Relaxed structures from a DFT study of these cases:
- interstitial C in TiSi (Pnma)
- a neutral Si vacancy in TiSi (Pnma)
- C trapped at a vacancy of Si in TiSi (Pnma)
- a neutral Ti vacancy in TiSi (Pnma)
- C trapped at a vacancy of Ti in TiSi (Pnma)
- C migration by the interstitial mechanism in TiSi (Pnma)

They can include metastable forms, forms that only their symmetry keeps from distorting, and reference structures, such as a clean host or a free molecule. Many lattices were held, and may come from another functional. Learned potentials proposed many of the starting structures, and made any amorphous part.

A supercell (1 C, 48 Si and 48 Ti atoms), relaxed in r2SCAN:
97
Lattice="6.511 0 9.9845 6.511 0 -9.9845 6.511 10.8964 0" pbc="T T T"
Si 12.717 9.968 -8.213
Ti 10.906 8.152 -8.121
Ti 8.429 2.724 -6.909
Si 6.717 0.876 -6.774
Ti 8.607 6.321 -6.832
Si 13.305 8.162 -6.759
Si 10.043 4.461 -5.694
Si 10.05 8.141 -5.712
Ti 5.347 2.724 -5.63
Ti 11.867 6.312 -5.632
Ti 11.863 9.957 -5.623
Ti 7.655 0.918 -4.381
Ti 7.655 4.53 -4.381
Ti 14.168 8.174 -4.352
Si 9.477 6.352 -4.262
Si 9.485 9.973 -4.267
Si 15.989 9.993 -4.262
Si 9.436 2.724 -4.161
Ti 10.924 0.924 -3.158
Si 6.22 2.724 -3.219
Ti 10.924 4.524 -3.159
Si 6.226 6.358 -3.22
Si 12.737 6.357 -3.221
Si 12.737 9.987 -3.22
Ti 4.403 0.906 -3.139
Ti 10.912 8.169 -3.129
Ti 8.622 6.359 -1.854
Ti 15.133 6.36 -1.855
Ti 8.621 9.984 -1.855
Ti 15.133 9.986 -1.854
Si 6.792 0.908 -1.781
Ti 8.6 2.724 -1.809
Si 6.793 4.54 -1.781
Si 13.314 4.553 -1.756
Si 6.798 8.17 -1.77
Si 13.309 8.175 -1.77
Si 3.537 0.903 -0.736
Si 10.062 0.9 -0.735
Si 3.537 4.545 -0.736
Si 10.062 4.548 -0.735
Si 10.052 8.188 -0.717
Si 16.563 8.156 -0.716
Ti 5.357 2.724 -0.619
Ti 11.867 2.724 -0.648
Ti 5.368 6.345 -0.635
Ti 11.871 6.373 -0.642
Ti 11.879 9.999 -0.635
Ti 18.382 9.972 -0.642
Ti 7.681 0.881 0.616
Si 2.905 2.724 0.644
Ti 7.681 4.567 0.616
Ti 7.656 8.179 0.644
Ti 14.167 8.165 0.644
Ti 1.121 0.908 0.658
Si 9.486 2.724 0.714
Ti 14.143 4.54 0.658
Si 15.998 6.33 0.742
Si 9.486 6.375 0.717
Si 9.486 10.015 0.742
Si 15.997 9.969 0.717
Si 6.366 2.724 1.741
Si 12.659 2.724 1.758
Si 6.221 6.346 1.777
Si 12.717 6.377 1.771
Si 12.732 9.999 1.777
Ti 10.88 0.889 1.853
Ti 4.419 1.024 1.881
Ti 4.419 4.425 1.881
Ti 10.88 4.559 1.852
Ti 10.905 8.193 1.864
Ti 8.677 2.724 3.132
Ti 8.636 6.377 3.133
Ti 15.146 9.968 3.133
Si 6.853 0.898 3.209
Si 6.853 4.551 3.209
Si 13.228 4.573 3.211
Si 13.305 8.182 3.225
Ti 8.607 10.024 3.153
C 3.888 2.724 3.296
Si 10.056 0.891 4.276
Si 3.532 0.987 4.29
Si 10.057 4.557 4.276
Si 10.05 8.203 4.273
Ti 5.555 2.724 4.396
Ti 11.863 6.388 4.362
Ti 11.867 10.033 4.353
Ti 7.682 0.897 5.648
Ti 7.682 4.551 5.648
Ti 14.168 8.17 5.633
Si 9.491 2.724 5.707
Si 9.485 6.371 5.717
Si 6.264 2.724 6.821
Ti 10.914 4.543 6.845
Si 12.737 9.988 6.763
Ti 10.912 8.175 6.856
Ti 8.629 2.724 8.112
Si 6.803 0.896 8.228

A supercell (1 C, 48 Si and 48 Ti atoms), relaxed in r2SCAN:
97
Lattice="6.511 0 9.9845 6.511 0 -9.9845 6.511 10.8964 0" pbc="T T T"
Si 12.731 9.992 -8.21
Ti 10.904 8.184 -8.125
Si 6.8 0.908 -6.766
Ti 8.617 2.728 -6.848
Ti 8.623 6.352 -6.843
Si 13.304 8.173 -6.766
Si 10.056 4.537 -5.714
Si 10.056 8.172 -5.711
Ti 5.366 2.722 -5.633
Ti 11.873 6.359 -5.632
Ti 11.877 9.991 -5.633
Ti 7.638 0.908 -4.358
Ti 7.66 4.545 -4.362
Ti 14.171 8.168 -4.362
Si 9.476 2.714 -4.276
Si 9.482 6.353 -4.271
Si 9.496 9.99 -4.259
Si 15.987 9.999 -4.276
Si 6.223 2.759 -3.227
Si 12.734 6.337 -3.231
Si 6.223 6.376 -3.231
Si 12.734 9.954 -3.227
Ti 4.422 0.908 -3.103
Ti 10.908 0.908 -3.136
Ti 10.909 4.528 -3.132
Ti 10.913 8.151 -3.125
Ti 8.616 2.725 -1.858
Ti 8.627 6.358 -1.866
Ti 15.138 6.354 -1.866
Ti 8.631 9.981 -1.853
Ti 15.127 9.988 -1.858
Si 6.822 0.908 -1.813
Si 13.305 4.535 -1.771
Si 6.837 4.588 -1.8
Si 13.348 8.125 -1.8
Si 6.794 8.178 -1.771
Si 3.506 0.908 -0.738
Si 10.056 0.908 -0.718
Si 10.05 4.535 -0.718
Si 3.497 4.582 -0.719
Si 10.008 8.131 -0.719
Si 16.561 8.178 -0.718
Ti 11.874 2.721 -0.634
Ti 5.377 2.907 -0.618
Ti 5.362 6.356 -0.639
Ti 11.873 6.357 -0.639
Ti 11.888 9.806 -0.618
Ti 18.385 9.992 -0.634
C 5.407 0.909 -0.506
Ti 1.165 0.908 0.65
Ti 7.564 0.908 0.609
Ti 14.158 4.546 0.64
Ti 7.652 4.552 0.635
Ti 7.647 8.167 0.64
Ti 14.164 8.161 0.635
Si 9.453 2.714 0.725
Si 2.954 2.756 0.734
Si 9.471 6.342 0.733
Si 15.982 6.371 0.734
Si 9.465 9.957 0.733
Si 15.964 9.999 0.725
Ti 4.459 0.908 1.773
Si 12.731 2.72 1.774
Si 6.246 2.771 1.823
Si 6.218 6.363 1.777
Si 12.729 6.35 1.777
Si 12.757 9.942 1.823
Ti 10.903 0.908 1.863
Ti 10.904 4.529 1.859
Ti 4.394 4.555 1.863
Ti 10.905 8.158 1.862
Ti 8.624 2.724 3.145
Ti 8.623 6.361 3.141
Ti 8.617 9.985 3.137
Ti 15.135 9.989 3.145
Si 6.797 0.908 3.215
Si 13.304 4.54 3.219
Si 6.808 4.56 3.241
Si 13.319 8.153 3.241
Si 3.557 0.908 4.235
Si 10.056 0.908 4.275
Si 10.056 4.54 4.274
Si 10.056 8.176 4.27
Ti 5.371 2.727 4.361
Ti 11.873 6.354 4.353
Ti 11.882 9.986 4.361
Ti 7.662 0.908 5.637
Ti 7.663 4.531 5.64
Ti 14.174 8.182 5.64
Si 9.497 2.723 5.726
Si 9.482 6.36 5.713
Si 6.225 2.717 6.772
Si 12.736 9.995 6.772
Ti 10.913 4.562 6.859
Ti 10.909 8.185 6.853
Ti 8.631 2.732 8.132
Si 6.809 0.908 8.225

A supercell (1 C, 47 Si and 48 Ti atoms), relaxed in r2SCAN:
96
Lattice="6.511 0 9.9845 6.511 0 -9.9845 6.511 10.8964 0" pbc="T T T"
Si 12.745 9.989 -8.212
Ti 10.915 8.177 -8.124
Si 6.766 0.913 -6.771
Ti 8.688 2.604 -6.81
Ti 8.618 6.361 -6.846
Si 13.34 8.195 -6.763
Si 10.05 4.517 -5.717
Si 10.055 8.168 -5.71
Ti 5.362 2.732 -5.63
Ti 11.878 6.355 -5.632
Ti 11.874 9.986 -5.628
Ti 7.659 0.905 -4.381
Ti 7.674 4.51 -4.35
Si 9.496 2.642 -4.335
Si 9.48 6.345 -4.269
Ti 14.179 8.194 -4.346
Si 9.476 9.989 -4.269
Si 15.996 10.051 -4.307
Ti 10.916 0.905 -3.182
Si 6.222 2.718 -3.222
Ti 10.899 4.511 -3.151
Si 6.225 6.354 -3.223
Si 12.73 6.357 -3.221
Si 12.732 9.994 -3.219
Ti 4.39 0.909 -3.127
Ti 10.906 8.173 -3.131
Ti 8.637 2.716 -1.891
Ti 8.623 6.358 -1.858
Ti 15.131 6.357 -1.858
Ti 8.622 9.998 -1.853
Ti 15.142 9.996 -1.878
Si 6.801 0.91 -1.778
Si 6.803 4.537 -1.774
Si 13.305 4.537 -1.781
Si 6.796 8.177 -1.78
Si 13.31 8.176 -1.771
Si 3.549 0.911 -0.701
Si 10.062 0.908 -0.741
Si 3.542 4.54 -0.717
Si 10.053 4.54 -0.73
Si 10.053 8.178 -0.715
Si 16.563 8.175 -0.726
Ti 5.368 2.727 -0.64
Ti 11.88 2.724 -0.645
Ti 5.372 6.359 -0.635
Ti 11.881 6.356 -0.633
Ti 11.878 9.992 -0.638
Ti 18.392 9.991 -0.643
Ti 1.143 0.912 0.641
Ti 7.656 0.909 0.63
Ti 7.651 4.536 0.645
Ti 14.166 4.544 0.636
Ti 7.657 8.176 0.637
Ti 14.159 8.182 0.649
Si 2.971 2.722 0.739
Si 9.479 2.724 0.711
Si 9.479 6.357 0.726
Si 15.989 6.361 0.727
Si 9.481 10 0.744
Si 15.991 9.992 0.715
Ti 10.911 0.911 1.85
Si 6.204 2.71 1.773
Si 12.742 2.73 1.77
Si 6.229 6.358 1.786
Si 12.736 6.363 1.788
Si 12.711 10.012 1.777
Ti 4.396 4.536 1.86
Ti 10.914 4.54 1.858
Ti 10.903 8.185 1.864
Ti 4.338 0.916 1.998
Ti 8.628 2.737 3.129
Ti 8.622 6.362 3.139
Ti 15.137 9.981 3.131
Si 6.831 0.913 3.213
Si 6.773 4.518 3.23
Si 13.336 4.526 3.221
Si 13.277 8.206 3.236
Ti 8.69 10.128 3.187
C 3.595 0.96 4.218
Si 10.054 0.91 4.269
Ti 5.272 2.596 4.333
Si 10.054 4.549 4.273
Si 10.048 8.207 4.274
Ti 11.771 10.142 4.339
Ti 11.875 6.364 4.354
Ti 7.655 0.91 5.627
Ti 7.659 4.545 5.631
Ti 14.172 8.17 5.633
Si 9.476 2.727 5.714
Si 9.48 6.368 5.716
Si 6.221 2.721 6.743
Si 12.732 9.991 6.743
Ti 10.901 8.194 6.841
Ti 10.909 4.542 6.853
Ti 8.622 2.719 8.131
Si 6.791 0.909 8.202

A supercell (1 C, 48 Si and 47 Ti atoms), relaxed in r2SCAN:
96
Lattice="6.511 0 9.9845 6.511 0 -9.9845 6.511 10.8964 0" pbc="T T T"
Si 12.852 9.995 -8.236
Ti 10.916 8.176 -8.118
Si 6.835 0.908 -6.816
Ti 8.633 2.748 -6.818
Ti 8.614 6.35 -6.841
Si 13.294 8.171 -6.767
Si 10.059 4.541 -5.706
Si 10.056 8.175 -5.715
Ti 5.371 2.713 -5.636
Ti 11.873 6.353 -5.631
Ti 11.882 9.999 -5.636
Ti 7.65 0.908 -4.363
Ti 7.656 4.531 -4.356
Ti 14.167 8.181 -4.356
Si 9.493 2.718 -4.257
Si 9.48 6.359 -4.269
Si 9.483 10.002 -4.283
Si 16.004 9.994 -4.257
Si 6.223 2.72 -3.217
Si 6.222 6.343 -3.229
Si 12.733 6.37 -3.229
Si 12.734 9.993 -3.217
Ti 4.397 0.908 -3.129
Ti 10.93 0.908 -3.105
Ti 10.916 4.553 -3.122
Ti 10.9 8.186 -3.123
Ti 8.621 2.741 -1.857
Ti 15.136 6.347 -1.861
Ti 8.625 6.365 -1.861
Ti 8.635 9.968 -1.879
Ti 15.132 9.971 -1.857
Si 6.811 0.908 -1.766
Si 6.788 4.538 -1.773
Si 13.343 4.579 -1.791
Si 6.832 8.133 -1.791
Si 13.299 8.175 -1.773
Si 9.997 0.908 -0.754
Si 3.501 0.908 -0.719
Si 3.54 4.523 -0.686
Si 10 4.585 -0.717
Si 16.511 8.127 -0.717
Si 10.051 8.189 -0.686
Ti 5.368 2.713 -0.636
Ti 11.85 2.9 -0.634
Ti 5.361 6.361 -0.64
Ti 11.872 6.351 -0.639
Ti 18.361 9.812 -0.634
Ti 11.879 9.999 -0.635
C 11.887 0.908 -0.483
Ti 7.67 0.908 0.647
Ti 7.644 4.546 0.64
Ti 14.173 4.58 0.639
Ti 7.662 8.132 0.639
Ti 14.155 8.167 0.641
Si 2.853 2.673 0.713
Si 9.463 2.755 0.731
Si 9.484 6.362 0.743
Si 15.995 6.351 0.743
Si 9.364 10.039 0.713
Si 15.974 9.957 0.731
Si 12.852 2.717 1.748
Ti 10.97 0.908 1.765
Si 6.215 2.719 1.776
Si 6.21 6.347 1.782
Si 12.721 6.365 1.782
Si 12.726 9.993 1.776
Ti 4.394 0.908 1.855
Ti 4.392 4.523 1.857
Ti 10.916 4.536 1.866
Ti 10.903 8.19 1.857
Ti 8.617 2.725 3.137
Ti 8.614 6.362 3.143
Ti 15.128 9.987 3.137
Si 6.796 0.908 3.22
Si 6.791 4.537 3.22
Si 13.294 4.541 3.217
Si 13.302 8.175 3.221
Ti 8.633 9.963 3.167
Si 10.072 0.908 4.226
Si 3.542 0.908 4.266
Si 10.056 4.538 4.27
Si 10.059 8.171 4.279
Ti 5.368 2.72 4.364
Ti 11.873 6.358 4.354
Ti 11.879 9.993 4.364
Ti 7.633 0.908 5.634
Ti 7.655 4.534 5.629
Ti 14.166 8.178 5.63
Si 9.483 2.71 5.702
Si 9.479 6.353 5.715
Si 6.234 2.723 6.791
Si 12.745 9.99 6.792
Ti 10.9 4.527 6.861
Ti 10.917 8.159 6.863
Ti 8.635 2.744 8.105
Si 6.877 0.908 8.369

A supercell (1 C, 48 Si and 47 Ti atoms), relaxed in r2SCAN:
96
Lattice="6.511 0 9.9845 6.511 0 -9.9845 6.511 10.8964 0" pbc="T T T"
Si 12.991 10.183 -8.364
Ti 10.979 8.27 -8.146
Ti 8.641 2.749 -6.826
Ti 8.611 6.354 -6.846
Si 13.299 8.191 -6.795
Si 6.887 0.908 -6.676
Ti 5.37 2.704 -5.694
Si 10.064 4.548 -5.71
Si 10.061 8.171 -5.734
Ti 11.881 10.009 -5.694
Ti 11.883 6.358 -5.627
Ti 7.65 4.544 -4.364
Ti 14.161 8.169 -4.364
Ti 7.669 0.908 -4.309
Si 9.487 2.724 -4.267
Si 9.479 6.358 -4.267
Si 9.496 9.987 -4.294
Si 15.997 9.988 -4.267
Si 6.202 2.728 -3.242
Si 12.739 6.341 -3.213
Si 6.228 6.371 -3.214
Si 12.713 9.984 -3.242
Ti 4.385 0.908 -3.131
Ti 10.908 0.908 -3.109
Ti 10.929 4.517 -3.133
Ti 10.899 8.164 -3.127
Ti 8.585 2.749 -1.876
Ti 8.657 9.959 -1.896
Ti 15.096 9.963 -1.876
Si 6.773 0.908 -1.783
Si 6.779 4.546 -1.779
Si 13.3 4.516 -1.755
Ti 15.13 6.344 -1.846
Ti 8.619 6.368 -1.846
Si 6.788 8.196 -1.755
Si 13.29 8.166 -1.778
Si 9.906 0.908 -0.766
Si 3.485 0.908 -0.716
Si 3.54 4.541 -0.683
Si 10.043 4.529 -0.723
Si 10.052 8.171 -0.683
Si 16.554 8.183 -0.723
Ti 11.819 2.648 -0.637
Ti 5.359 2.718 -0.643
Ti 11.878 6.344 -0.64
Ti 5.367 6.368 -0.641
Ti 11.87 9.994 -0.643
Ti 18.33 10.064 -0.637
C 12.674 0.908 0.472
Ti 7.589 0.908 0.632
Ti 7.644 4.545 0.639
Ti 14.181 4.587 0.65
Ti 7.67 8.125 0.65
Ti 14.155 8.168 0.639
Si 2.853 2.684 0.712
Si 9.453 2.708 0.72
Si 9.511 6.321 0.744
Si 16.023 6.391 0.744
Si 9.364 10.028 0.712
Si 15.964 10.004 0.72
Si 12.992 2.529 1.62
Ti 4.387 0.908 1.847
Ti 10.898 0.908 1.804
Si 6.198 2.73 1.776
Ti 10.978 4.442 1.839
Si 12.721 6.35 1.781
Si 6.21 6.362 1.781
Si 12.709 9.982 1.776
Ti 4.392 4.541 1.853
Ti 10.903 8.172 1.853
Ti 8.605 2.724 3.133
Ti 8.611 6.358 3.138
Ti 15.116 9.988 3.134
Si 6.78 0.908 3.208
Si 6.789 4.541 3.22
Si 13.299 4.521 3.189
Si 13.299 8.171 3.22
Ti 8.641 9.963 3.158
Si 3.55 0.908 4.268
Si 10.048 0.908 4.253
Si 10.061 4.542 4.25
Si 10.064 8.164 4.274
Ti 5.375 2.723 4.376
Ti 11.883 6.354 4.357
Ti 11.886 9.989 4.376
Ti 7.667 0.908 5.603
Ti 7.651 4.519 5.639
Ti 14.162 8.193 5.639
Si 9.497 2.725 5.691
Si 9.479 6.354 5.717
Si 6.259 2.652 6.828
Si 12.77 10.06 6.828
Ti 10.899 4.548 6.858
Ti 10.928 8.195 6.852
Ti 8.658 2.753 8.089
Si 6.968 0.908 8.566
